Relaxed surfaces of Cu3PSe3S (Cm)

Miller indices refer to the conventional cell with roughly a = 7.7 Å, b = 7.8 Å, c = 6.6 Å, beta = 125.1°. A slab's termination, or an adsorbate's site, needn't be the most stable one. Unless it was free, the lattice is the bulk crystal's, which may come from another functional.

A (110) slab (18 Cu, 6 P, 6 S and 18 Se atoms), relaxed in r2SCAN with the first 20 atoms held:
48
Lattice="6.5248 0 0 -2.1248 9.9035 0 0 0 28.6723" pbc="T T F"
Cu 4.338 1.03 11.914
Cu 0.013 5.982 11.914
Se 3.273 3.131 12.503
Se -1.052 8.083 12.503
Cu 1.002 2.696 13.092
Cu 3.202 7.648 13.092
S -0.139 4.535 13.699
S 2.061 9.487 13.699
P 4.379 4.104 14.232
P 0.054 9.055 14.232
Se 1.073 1.045 14.825
Se 3.273 5.997 14.825
Cu 5.327 0.559 15.372
Cu 1.002 5.511 15.372
Se 4.391 2.666 16.007
Se 0.066 7.617 16.007
Cu 2.138 2.057 16.758
Cu 4.338 7.009 16.758
Se 1.073 4.158 17.347
Se 3.273 9.11 17.347
Se 5.522 2.46 7.528
Se 1.264 7.187 7.559
Cu 6 0.332 8.029
Cu 3.555 1.854 8.713
Cu -0.717 6.772 8.684
S 2.048 3.496 8.754
S 4.23 8.301 8.831
P 0.124 3.1 9.396
P 2.181 7.925 9.366
Se 1.127 9.879 10.039
Se 5.459 4.94 10.052
Cu -1.183 9.412 10.446
Cu 3.156 4.416 10.459
Se 0.07 1.624 11.158
Se 2.268 6.534 11.178
Cu 5.353 3.598 18.023
Cu 1.079 8.504 18.084
S 2.054 0.54 18.423
S 4.167 5.484 18.433
P 0.043 0.266 19.039
P 2.191 4.996 19.118
Cu 3.218 1.969 19.589
Se 5.521 2.074 19.831
Se 0.913 6.811 19.781
Cu 5.022 6.955 19.772
Cu 2.681 7.984 20.496
Se 2.31 3.735 20.854
Se -1.859 8.927 20.945

A (010) slab (9 Cu, 3 P, 3 S and 9 Se atoms), relaxed in r2SCAN:
24
Lattice="6.5248 0 0 -2.1248 6.2345 0 0 0 25.5239" pbc="T T F"
Se 5.633 0.855 7.01
Cu 3.584 0.465 7.812
Se 4.534 4.03 8.659
P 6.468 0.058 8.869
S 1.907 0.921 8.993
Cu 2.543 3.086 9.43
Cu 3.161 0.155 10.69
Se 5.444 0.788 10.775
Cu 5.133 3.189 10.801
Se 0.973 3.983 10.953
Se 2.196 0.966 12.762
P 2.122 3.253 12.762
S 4.178 3.846 12.762
Cu 4.386 6.134 12.762
Se 0.973 3.983 14.571
Se 5.444 0.788 14.749
Cu 5.133 3.189 14.723
Cu 3.161 0.155 14.834
Cu 2.543 3.086 16.094
S 1.907 0.921 16.531
P 6.468 0.058 16.654
Se 4.534 4.03 16.865
Cu 3.584 0.465 17.712
Se 5.633 0.855 18.514

A (110) slab (9 Cu, 3 P, 3 S and 9 Se atoms), relaxed in r2SCAN with the first 8 atoms held:
24
Lattice="5.4185 0 0 -2.6492 5.9628 0 0 0 27.9209" pbc="T T F"
Cu 2.716 3.547 11.914
Se 1.228 1.72 12.503
Cu -0.102 5.784 13.092
S -1.319 3.995 13.699
P -0.11 2.336 14.232
Se 4.027 0.556 14.825
Cu 2.745 4.641 15.372
Se 1.2 2.931 16.007
Se 0.945 4.109 7.351
Cu 2.679 5.408 7.945
Cu 2.341 2.662 8.535
S 1.498 0.573 8.813
P -0.019 4.777 9.378
Se 4.08 2.98 10.013
Cu 0.054 1.077 10.487
Se 1.285 5.371 11.186
Cu 2.609 1.086 16.784
Se -1.453 5.186 17.339
Cu 0.004 3.411 18.099
S 4.126 1.587 18.389
P 2.643 5.876 19.112
Cu 2.337 2.08 19.548
Se 1.372 4.176 19.853
Se 1.058 0.549 20.788

A (221) slab (18 Cu, 6 P, 6 S and 18 Se atoms), relaxed in r2SCAN with the first 16 atoms held:
48
Lattice="5.4185 0 0 0.1654 15.1485 0 0 0 23.8605" pbc="T T F"
Se 1.29 7.618 10.938
Cu 2.835 9.442 10.883
Cu 2.593 1.755 10.995
Se 1.274 3.743 11.044
Se 1.469 11.396 10.965
P 2.75 13.272 10.972
S 1.541 15.014 10.998
Cu 2.761 5.661 11.07
Se 4.059 13.268 12.844
Cu 0.186 15.092 12.79
Se 4.073 1.898 12.872
P 5.354 3.773 12.879
S 4.145 5.515 12.905
Cu 5.362 7.405 12.902
Se 4.043 9.393 12.951
Cu 5.531 11.311 12.977
Se 1.465 11.369 6.872
Se 1.237 0.255 7.068
P 2.76 1.959 7.086
S 1.44 3.616 7.15
Se 1.138 7.588 7.194
Cu 2.305 13.354 7.629
Cu 2.244 5.565 7.705
Cu 2.439 9.507 7.833
Cu 0.093 3.747 8.922
Cu 0.253 11.278 8.853
Cu 0.014 0.029 9.121
Se 3.964 1.94 9.092
Se 4.118 5.699 9.086
P 5.372 7.62 9.06
S 4.248 9.435 9.109
Se 4.122 13.214 9.126
S 1.535 11.256 14.744
Cu 2.641 1.782 14.836
Se 1.301 3.811 14.751
Se 1.481 7.483 14.772
P 2.663 9.457 14.785
Se 1.397 15.004 14.808
Cu 3.087 5.592 14.947
Cu 2.85 13.11 14.96
Cu 5.16 11.396 15.988
Cu 4.993 7.482 16.131
Cu 4.893 3.541 16.242
S 4.008 1.579 16.631
Se 3.865 9.512 16.641
P 5.39 0.015 16.76
Se 4.222 13.309 16.88
Se 4.157 5.548 17.016

A (20-1) slab (9 Cu, 3 P, 3 S and 9 Se atoms), relaxed in r2SCAN with the first 8 atoms held:
24
Lattice="6.5745 0 0 -2.0714 6.2397 0 0 0 23.8723" pbc="T T F"
Se -0.98 5.452 10.885
Cu 3.294 0.134 11.014
Cu 5.414 3.071 11.014
S 3.278 2.379 11.125
Se 0.13 2.377 12.908
P 2.283 3.097 12.854
Se 2.288 5.368 12.908
Cu -2.003 6.19 12.987
Se 3.212 2.427 6.798
S -1.083 5.526 7.398
Cu 2.917 0.393 7.77
Cu 5.049 3.348 7.77
Cu 2.503 2.938 8.985
P -2.07 6.239 9.039
Se 0.075 2.278 9.094
Se 2.365 5.451 9.094
Se 3.413 2.282 14.675
Cu -0.92 3.25 14.933
S -1.064 5.513 14.902
Cu 1.129 6.089 14.933
Cu 1.927 3.354 16.21
P -1.955 6.155 16.76
Se -0.026 2.212 16.873
Se 2.396 5.568 16.873

A (22-3) slab (18 Cu, 6 P, 6 S and 18 Se atoms), relaxed in r2SCAN with the first 16 atoms held:
48
Lattice="5.4185 0 0 -0.0159 15.256 0 0 0 23.788" pbc="T T F"
P 5.234 0.025 10.883
Se 1.125 1.897 10.857
Se 1.258 5.738 10.865
Cu 5.32 7.751 10.918
Cu 5.349 11.378 10.927
Se 1.138 13.446 10.943
Cu 5.197 3.864 11.038
S 1.285 9.588 11.034
Se 3.803 11.462 12.75
Se 3.953 0.048 12.759
Cu 2.596 2.061 12.811
Cu 2.625 5.688 12.821
Se 3.832 7.756 12.837
P 2.494 9.59 12.777
S 3.979 3.898 12.928
Cu 2.457 13.43 12.931
Se 1.235 1.848 6.782
Se 1.186 9.725 7.016
P 5.155 11.494 7.028
Se 1.219 13.224 7.017
S 1.438 5.764 7.302
Cu 0.371 3.794 7.64
Cu 0.346 7.682 7.697
Cu 0.235 15.228 7.69
Cu 2.415 1.8 8.788
Se 3.855 3.81 9.02
P 2.59 5.726 8.997
Se 3.839 7.663 8.997
Cu 2.417 9.624 9.036
Se 3.964 11.457 9.027
Cu 2.605 13.446 8.976
S 3.988 0.062 9.152
Se 1.059 1.962 14.661
P 5.23 3.879 14.672
Se 1.043 5.823 14.65
Se 1.145 9.601 14.662
Cu 5.238 11.657 14.745
S 1.222 13.446 14.761
Cu 5.179 15.158 14.841
Cu 4.947 7.754 14.987
Cu 2.883 1.911 16.062
Cu 2.918 5.865 16.066
Cu 2.963 9.656 16.177
Se 4.081 3.863 16.567
Se 3.832 11.732 16.686
P 2.282 13.401 16.66
Se 3.751 15.157 16.732
S 3.698 7.74 16.788

A (100) slab (12 Cu, 4 P, 4 S and 12 Se atoms), relaxed in r2SCAN with the first 16 atoms held:
32
Lattice="6.5248 0 0 0 7.6949 0 0 0 24.4587" pbc="T T F"
Se 0.066 3.847 10.187
S 6.386 0 10.334
Se 3.273 1.845 10.289
Se 3.273 5.85 10.289
P 4.379 0 11.02
Cu 1.002 1.811 11.02
Cu 1.002 5.884 11.02
Cu 4.338 3.847 11.154
Se 4.391 0 13.304
Se 1.073 2.003 13.406
Se 1.073 5.692 13.406
S 4.186 3.847 13.452
Cu 5.327 2.036 14.138
P 2.179 3.847 14.137
Cu 5.327 5.659 14.138
Cu 2.138 0 14.271
Se 2.226 0 7.075
Se 5.532 2.034 7.081
Se 5.532 5.66 7.081
S 2.04 3.847 7.248
Cu 3.221 1.977 7.827
Cu 3.221 5.718 7.827
P 0.057 3.847 7.899
Cu 0.08 0 7.982
Se 2.221 3.847 16.442
S 1.847 0 16.547
Se 5.38 1.805 16.583
Se 5.38 5.889 16.583
Cu 3.109 1.726 16.746
Cu 6.448 3.847 16.744
Cu 3.109 5.969 16.746
P 6.489 0 17.541
